Relaxed structures from a DFT study of the gas-phase abstraction MoH2Cp2 + NH2 → MoHCp2 + NH3

They can include metastable forms and fragments. Learned potentials proposed many of the starting structures.

The reactants' complex (10 C, 14 H, 1 Mo and 1 N atoms, doublet), relaxed in ωB97X-D3(BJ):
26
pbc="F F F"
Mo 0.202 0.057 -0.05
C -0.014 -1.868 -1.219
H 0.047 -1.931 -2.304
C -1.207 -1.739 -0.453
H -2.217 -1.638 -0.846
C -0.866 -1.754 0.925
H -1.575 -1.668 1.746
C 0.547 -1.894 1.044
H 1.105 -1.98 1.973
C 1.073 -1.975 -0.288
H 2.118 -2.133 -0.549
C 0.804 2.21 0.557
H 0.303 2.777 1.338
C 0.465 2.225 -0.822
H -0.338 2.806 -1.27
C 1.345 1.347 -1.517
H 1.363 1.178 -2.592
C 2.241 0.795 -0.543
H 3.069 0.121 -0.754
C 1.901 1.322 0.747
H 2.414 1.131 1.688
H -1.215 0.589 -0.766
H -0.717 0.566 1.254
N -3.754 0.085 0.929
H -4.287 0.953 1.073
H -2.807 0.419 0.699
